Relaxed structures from a DFT study of Al(CH3CH(CH3)O)(N(CH3)2) adsorbed on Al-terminated Al3Ti(110)

They can include metastable forms and reference structures, such as a clean host or a free molecule. Learned potentials proposed many of the starting structures, and made any amorphous part.

A slab (Al67C5H13NOTi18), relaxed in rev-vdW-DF2 with the first 48 atoms held:
105
Lattice="10.842 0 0 -2.7105 12.9145 0 0 0 27.5" pbc="T T F"
Al 1.355 2.152 6
Al 4.066 2.152 6
Al 6.776 2.152 6
Al 9.487 2.152 6
Al -1.355 6.457 6
Al 1.355 6.457 6
Al 4.066 6.457 6
Al 6.776 6.457 6
Al -1.355 10.762 6
Al 1.355 10.762 6
Al 4.066 10.762 6
Al 6.776 10.762 6
Al 0 0 7.355
Ti 2.711 0 7.355
Al 5.421 0 7.355
Ti 8.132 0 7.355
Ti 0 4.305 7.355
Al 2.71 4.305 7.355
Ti 5.421 4.305 7.355
Al 8.132 4.305 7.355
Al 0 8.61 7.355
Ti 2.711 8.61 7.355
Al 5.421 8.61 7.355
Ti 8.131 8.61 7.355
Al 1.355 2.152 8.71
Al 4.066 2.152 8.71
Al 6.776 2.152 8.71
Al 9.487 2.152 8.71
Al -1.355 6.457 8.71
Al 1.355 6.457 8.71
Al 4.066 6.457 8.71
Al 6.776 6.457 8.71
Al -1.355 10.762 8.71
Al 1.355 10.762 8.71
Al 4.066 10.762 8.71
Al 6.776 10.762 8.71
Ti 0 0 10.066
Al 2.711 0 10.066
Ti 5.421 0 10.066
Al 8.132 0 10.066
Al 0 4.305 10.066
Ti 2.71 4.305 10.066
Al 5.421 4.305 10.066
Ti 8.132 4.305 10.066
Ti 0 8.61 10.066
Al 2.711 8.61 10.066
Ti 5.421 8.61 10.066
Al 8.131 8.61 10.066
Al 1.353 2.155 11.404
Al 4.062 2.162 11.395
Al 6.779 2.163 11.432
Al 9.49 2.153 11.382
Al -1.356 6.457 11.412
Al 1.356 6.457 11.408
Al 4.068 6.459 11.412
Al 6.777 6.457 11.42
Al -1.352 10.751 11.392
Al 1.356 10.763 11.405
Al 4.065 10.764 11.382
Al 6.773 10.75 11.44
Ti 8.133 0.003 12.711
Ti 2.71 -0.001 12.774
Ti -0.004 4.3 12.786
Ti 5.414 4.293 12.805
Ti 2.714 8.614 12.783
Ti 8.14 8.617 12.806
Al 5.406 0.05 12.89
Al -2.696 12.86 12.9
Al 2.702 4.312 12.959
Al 8.118 4.266 13.018
Al 0.009 8.598 12.959
Al 5.438 8.649 13.021
Al 1.351 2.14 14.049
Al 9.519 2.122 13.99
Al 4.03 2.162 14.034
Al -1.321 10.746 14.03
Al 4.015 10.762 13.986
Al 1.355 6.455 14.064
Al 4.073 6.456 14.061
Al 6.775 6.459 14.072
Al 9.478 6.458 14.063
Al 1.354 10.78 14.057
Al 6.727 2.139 14.206
Al 6.832 10.792 14.234
Al 5.344 12.862 15.274
O 7.045 1.304 15.998
H 0.022 0.011 16.188
N 6.494 11.596 16.199
H 5.01 10.131 16.631
H 5.125 1.424 16.747
C 7.702 12.159 16.836
H 6.26 3.626 17.004
H -2.387 11.368 17.009
C 6.16 1.468 17.142
C 5.928 10.549 17.075
H 6.652 9.724 17.199
H 3.455 12.267 17.624
C 6.414 2.835 17.753
H 7.455 12.617 17.812
C 6.371 0.319 18.111
H 7.447 2.902 18.126
H 5.685 10.95 18.074
H 7.405 0.32 18.494
H 5.723 3.016 18.59
H 5.69 0.412 18.97

A slab (Al67C5H13NOTi18), relaxed in rev-vdW-DF2 with the first 48 atoms held:
105
Lattice="10.842 0 0 -2.7105 12.9145 0 0 0 27.5" pbc="T T F"
Al 1.355 2.152 6
Al 4.066 2.152 6
Al 6.776 2.152 6
Al 9.487 2.152 6
Al -1.355 6.457 6
Al 1.355 6.457 6
Al 4.066 6.457 6
Al 6.776 6.457 6
Al -1.355 10.762 6
Al 1.355 10.762 6
Al 4.066 10.762 6
Al 6.776 10.762 6
Al 0 0 7.355
Ti 2.711 0 7.355
Al 5.421 0 7.355
Ti 8.132 0 7.355
Ti 0 4.305 7.355
Al 2.71 4.305 7.355
Ti 5.421 4.305 7.355
Al 8.132 4.305 7.355
Al 0 8.61 7.355
Ti 2.711 8.61 7.355
Al 5.421 8.61 7.355
Ti 8.131 8.61 7.355
Al 1.355 2.152 8.71
Al 4.066 2.152 8.71
Al 6.776 2.152 8.71
Al 9.487 2.152 8.71
Al -1.355 6.457 8.71
Al 1.355 6.457 8.71
Al 4.066 6.457 8.71
Al 6.776 6.457 8.71
Al -1.355 10.762 8.71
Al 1.355 10.762 8.71
Al 4.066 10.762 8.71
Al 6.776 10.762 8.71
Ti 0 0 10.066
Al 2.711 0 10.066
Ti 5.421 0 10.066
Al 8.132 0 10.066
Al 0 4.305 10.066
Ti 2.71 4.305 10.066
Al 5.421 4.305 10.066
Ti 8.132 4.305 10.066
Ti 0 8.61 10.066
Al 2.711 8.61 10.066
Ti 5.421 8.61 10.066
Al 8.131 8.61 10.066
Al 1.351 2.142 11.395
Al 4.067 2.142 11.433
Al 9.485 2.15 11.402
Al 6.779 2.153 11.38
Al -1.352 6.469 11.393
Al 1.355 6.457 11.403
Al 4.065 6.454 11.38
Al 6.774 6.468 11.442
Al -1.355 10.762 11.416
Al 1.356 10.769 11.412
Al 4.067 10.761 11.409
Al 6.776 10.756 11.412
Ti 5.421 4.302 12.713
Ti 2.703 0.013 12.806
Ti 8.126 0.004 12.785
Ti -0.001 4.305 12.773
Ti 2.715 8.608 12.783
Ti 8.139 8.599 12.807
Al 2.695 4.251 12.889
Al 8.146 4.363 12.899
Al 5.408 0.045 13.015
Al 0.01 8.626 12.96
Al 5.437 8.564 13.02
Al 8.12 12.901 12.961
Al 1.318 2.141 14.036
Al 6.807 2.185 13.989
Al 9.482 2.164 14.046
Al -1.32 6.475 14.032
Al 4.015 6.454 13.983
Al 1.353 6.44 14.054
Al -1.356 10.763 14.07
Al 1.358 10.771 14.067
Al 4.065 10.762 14.055
Al 6.771 10.754 14.066
Al 4.014 2.164 14.208
Al 6.833 6.428 14.237
Al 5.345 4.355 15.277
O 4.334 2.999 15.999
H 8.155 4.294 16.192
N 6.493 5.621 16.201
H 5.005 7.083 16.631
H 2.418 2.852 16.751
C 7.702 5.061 16.84
H 3.589 0.671 17.02
H 8.453 5.853 17.012
C 3.454 2.828 17.146
C 5.923 6.667 17.077
H 6.645 7.493 17.203
H 3.428 4.946 17.615
C 3.73 1.469 17.765
H 7.456 4.603 17.816
H 4.765 1.42 18.137
C 3.646 3.986 18.108
H 5.678 6.265 18.075
H 4.679 4.003 18.493
H 3.042 1.281 18.603
H 2.965 3.888 18.966

A slab (Al67C5H13NOTi18), relaxed in rev-vdW-DF2 with the first 48 atoms held:
105
Lattice="10.842 0 0 -2.7105 12.9145 0 0 0 27.5" pbc="T T F"
Al 1.355 2.152 6
Al 4.066 2.152 6
Al 6.776 2.152 6
Al 9.487 2.152 6
Al -1.355 6.457 6
Al 1.355 6.457 6
Al 4.066 6.457 6
Al 6.776 6.457 6
Al -1.355 10.762 6
Al 1.355 10.762 6
Al 4.066 10.762 6
Al 6.776 10.762 6
Al 0 0 7.355
Ti 2.711 0 7.355
Al 5.421 0 7.355
Ti 8.132 0 7.355
Ti 0 4.305 7.355
Al 2.71 4.305 7.355
Ti 5.421 4.305 7.355
Al 8.132 4.305 7.355
Al 0 8.61 7.355
Ti 2.711 8.61 7.355
Al 5.421 8.61 7.355
Ti 8.131 8.61 7.355
Al 1.355 2.152 8.71
Al 4.066 2.152 8.71
Al 6.776 2.152 8.71
Al 9.487 2.152 8.71
Al -1.355 6.457 8.71
Al 1.355 6.457 8.71
Al 4.066 6.457 8.71
Al 6.776 6.457 8.71
Al -1.355 10.762 8.71
Al 1.355 10.762 8.71
Al 4.066 10.762 8.71
Al 6.776 10.762 8.71
Ti 0 0 10.066
Al 2.711 0 10.066
Ti 5.421 0 10.066
Al 8.132 0 10.066
Al 0 4.305 10.066
Ti 2.71 4.305 10.066
Al 5.421 4.305 10.066
Ti 8.132 4.305 10.066
Ti 0 8.61 10.066
Al 2.711 8.61 10.066
Ti 5.421 8.61 10.066
Al 8.131 8.61 10.066
Al 1.357 2.166 11.435
Al 4.068 2.155 11.376
Al 6.774 2.154 11.406
Al 9.483 2.163 11.391
Al -1.353 6.459 11.412
Al 1.356 6.457 11.42
Al 4.065 6.456 11.411
Al 6.777 6.457 11.408
Al 1.353 10.749 11.444
Al -1.356 10.764 11.38
Al 4.07 10.751 11.392
Al 6.777 10.762 11.405
Ti 2.711 0.006 12.708
Ti -0.006 4.293 12.805
Ti 5.418 4.302 12.784
Ti 2.72 8.616 12.807
Ti 8.138 8.615 12.783
Ti 5.421 12.913 12.773
Al 10.829 0.053 12.896
Al 2.725 12.853 12.905
Al 2.696 4.266 13.018
Al 8.125 4.314 12.96
Al 0.017 8.646 13.023
Al 5.432 8.598 12.957
Al 4.108 2.136 13.978
Al 9.455 2.161 14.027
Al 4.105 10.744 14.03
Al -1.395 10.771 13.98
Al 6.777 2.138 14.051
Al -1.346 6.456 14.062
Al 1.355 6.457 14.073
Al 4.059 6.457 14.062
Al 6.778 6.456 14.064
Al 6.781 10.78 14.054
Al 1.305 2.138 14.23
Al 1.414 10.773 14.247
Al -0.006 12.889 15.253
O 1.731 1.312 16.032
N 1.087 11.611 16.209
H 2.809 12.858 16.189
H -0.484 10.245 16.652
H 9.975 0.975 16.8
H 0.159 3.365 16.866
C 2.312 12.133 16.851
C 0.436 10.639 17.112
H 3.022 11.312 17.057
H 1.11 9.787 17.31
H -2.586 12.508 17.325
C 1.16 1.507 17.362
H 1.838 3.566 17.433
C -0.092 0.657 17.515
C 0.912 2.99 17.577
H 2.074 12.63 17.809
H 1.93 1.16 18.076
H 0.174 11.105 18.08
H 10.344 0.751 18.533
H 0.543 3.17 18.598

A slab (Al67C5H13NOTi18), relaxed in rev-vdW-DF2 with the first 48 atoms held:
105
Lattice="10.842 0 0 -2.7105 12.9145 0 0 0 27.5" pbc="T T F"
Al 1.355 2.152 6
Al 4.066 2.152 6
Al 6.776 2.152 6
Al 9.487 2.152 6
Al -1.355 6.457 6
Al 1.355 6.457 6
Al 4.066 6.457 6
Al 6.776 6.457 6
Al -1.355 10.762 6
Al 1.355 10.762 6
Al 4.066 10.762 6
Al 6.776 10.762 6
Al 0 0 7.355
Ti 2.711 0 7.355
Al 5.421 0 7.355
Ti 8.132 0 7.355
Ti 0 4.305 7.355
Al 2.71 4.305 7.355
Ti 5.421 4.305 7.355
Al 8.132 4.305 7.355
Al 0 8.61 7.355
Ti 2.711 8.61 7.355
Al 5.421 8.61 7.355
Ti 8.131 8.61 7.355
Al 1.355 2.152 8.71
Al 4.066 2.152 8.71
Al 6.776 2.152 8.71
Al 9.487 2.152 8.71
Al -1.355 6.457 8.71
Al 1.355 6.457 8.71
Al 4.066 6.457 8.71
Al 6.776 6.457 8.71
Al -1.355 10.762 8.71
Al 1.355 10.762 8.71
Al 4.066 10.762 8.71
Al 6.776 10.762 8.71
Ti 0 0 10.066
Al 2.711 0 10.066
Ti 5.421 0 10.066
Al 8.132 0 10.066
Al 0 4.305 10.066
Ti 2.71 4.305 10.066
Al 5.421 4.305 10.066
Ti 8.132 4.305 10.066
Ti 0 8.61 10.066
Al 2.711 8.61 10.066
Ti 5.421 8.61 10.066
Al 8.131 8.61 10.066
Al 1.356 2.147 11.412
Al 4.066 2.152 11.415
Al 6.778 2.159 11.412
Al 9.488 2.152 11.409
Al 4.062 6.446 11.397
Al 6.778 6.446 11.438
Al -1.353 6.457 11.377
Al 1.354 6.455 11.403
Al -1.357 10.774 11.444
Al 1.359 10.774 11.393
Al 4.066 10.762 11.401
Al 6.776 10.759 11.377
Ti 8.132 8.605 12.711
Ti -0.005 4.308 12.785
Ti 5.414 4.317 12.809
Ti 2.71 8.61 12.774
Ti 0.009 12.904 12.807
Ti 5.428 12.912 12.783
Al 5.406 8.553 12.89
Al 0.015 8.672 12.901
Al 5.433 0.017 12.958
Al 2.7 4.292 12.96
Al 8.118 4.349 13.013
Al -2.694 12.87 13.022
Al 4.03 6.445 14.04
Al -1.319 6.481 13.983
Al 1.353 6.47 14.047
Al 4.067 10.748 14.047
Al 6.734 10.749 13.978
Al 1.393 10.781 14.033
Al 1.352 2.144 14.066
Al 4.066 2.153 14.07
Al 6.78 2.16 14.067
Al 9.487 2.152 14.054
Al 6.72 6.467 14.22
Al -1.297 10.741 14.245
Al 8.101 8.635 15.267
O 7.082 7.295 16.004
H 0.076 8.64 16.19
N -1.629 9.911 16.21
H 4.763 8.502 16.578
H 7.669 11.309 16.65
C -0.407 9.379 16.848
H 0.316 10.193 17.041
H 5.681 6.23 17.055
C -2.253 10.907 17.105
C 6.309 7.123 17.227
H -1.563 11.751 17.281
C 5.415 8.332 17.449
H 6.019 9.24 17.615
H -0.644 8.895 17.813
H 8.332 10.461 18.083
H 7.91 5.995 18.155
H 4.779 8.182 18.334
C 7.269 6.86 18.375
H 7.913 7.738 18.548
H 6.714 6.658 19.303

A slab (Al67C5H13NOTi18), relaxed in rev-vdW-DF2 with the first 48 atoms held:
105
Lattice="10.842 0 0 -2.7105 12.9145 0 0 0 27.5" pbc="T T F"
Al 1.355 2.152 6
Al 4.066 2.152 6
Al 6.776 2.152 6
Al 9.487 2.152 6
Al -1.355 6.457 6
Al 1.355 6.457 6
Al 4.066 6.457 6
Al 6.776 6.457 6
Al -1.355 10.762 6
Al 1.355 10.762 6
Al 4.066 10.762 6
Al 6.776 10.762 6
Al 0 0 7.355
Ti 2.711 0 7.355
Al 5.421 0 7.355
Ti 8.132 0 7.355
Ti 0 4.305 7.355
Al 2.71 4.305 7.355
Ti 5.421 4.305 7.355
Al 8.132 4.305 7.355
Al 0 8.61 7.355
Ti 2.711 8.61 7.355
Al 5.421 8.61 7.355
Ti 8.131 8.61 7.355
Al 1.355 2.152 8.71
Al 4.066 2.152 8.71
Al 6.776 2.152 8.71
Al 9.487 2.152 8.71
Al -1.355 6.457 8.71
Al 1.355 6.457 8.71
Al 4.066 6.457 8.71
Al 6.776 6.457 8.71
Al -1.355 10.762 8.71
Al 1.355 10.762 8.71
Al 4.066 10.762 8.71
Al 6.776 10.762 8.71
Ti 0 0 10.066
Al 2.711 0 10.066
Ti 5.421 0 10.066
Al 8.132 0 10.066
Al 0 4.305 10.066
Ti 2.71 4.305 10.066
Al 5.421 4.305 10.066
Ti 8.132 4.305 10.066
Ti 0 8.61 10.066
Al 2.711 8.61 10.066
Ti 5.421 8.61 10.066
Al 8.131 8.61 10.066
Al 1.355 2.151 11.411
Al 4.066 2.152 11.408
Al 6.778 2.154 11.412
Al 9.487 2.152 11.42
Al 1.359 6.446 11.392
Al 9.484 6.445 11.443
Al 4.067 6.457 11.405
Al 6.775 6.458 11.379
Al -1.353 10.764 11.377
Al 1.353 10.764 11.406
Al 4.062 10.772 11.391
Al 6.778 10.775 11.436
Ti 8.131 8.615 12.708
Ti 0.01 4.311 12.806
Ti 5.427 4.309 12.783
Ti 2.71 8.608 12.773
Ti -0.003 12.911 12.784
Ti 5.414 12.902 12.805
Al 0.014 8.548 12.905
Al 5.407 8.662 12.896
Al 5.414 0.009 12.96
Al 2.721 4.293 12.957
Al 8.148 4.34 13.022
Al 8.116 12.875 13.019
Al 1.394 6.439 14.03
Al 6.736 6.466 13.979
Al -1.315 10.745 13.98
Al 4.032 10.77 14.025
Al 1.348 2.152 14.062
Al 4.067 2.151 14.064
Al 6.785 2.151 14.062
Al 9.486 2.152 14.073
Al 4.07 6.474 14.053
Al 1.354 10.747 14.051
Al -1.297 6.467 14.246
Al 6.724 10.745 14.234
Al 8.126 8.581 15.254
O 7.144 9.911 16.036
N 9.219 7.302 16.208
H 0.097 8.551 16.189
H 7.65 5.932 16.649
H 4.548 9.44 16.738
C -0.399 7.824 16.85
H 5.456 11.876 16.87
C 8.569 6.328 17.11
H 0.312 7.003 17.055
H 9.245 5.476 17.307
H 5.59 8.099 17.275
C 6.535 10.059 17.356
C 5.321 9.149 17.469
H 7.114 12.146 17.471
C 6.213 11.525 17.589
H -0.637 8.319 17.809
H 8.306 6.792 18.078
H 7.305 9.736 18.081
H 4.886 9.213 18.478
H 5.818 11.67 18.605
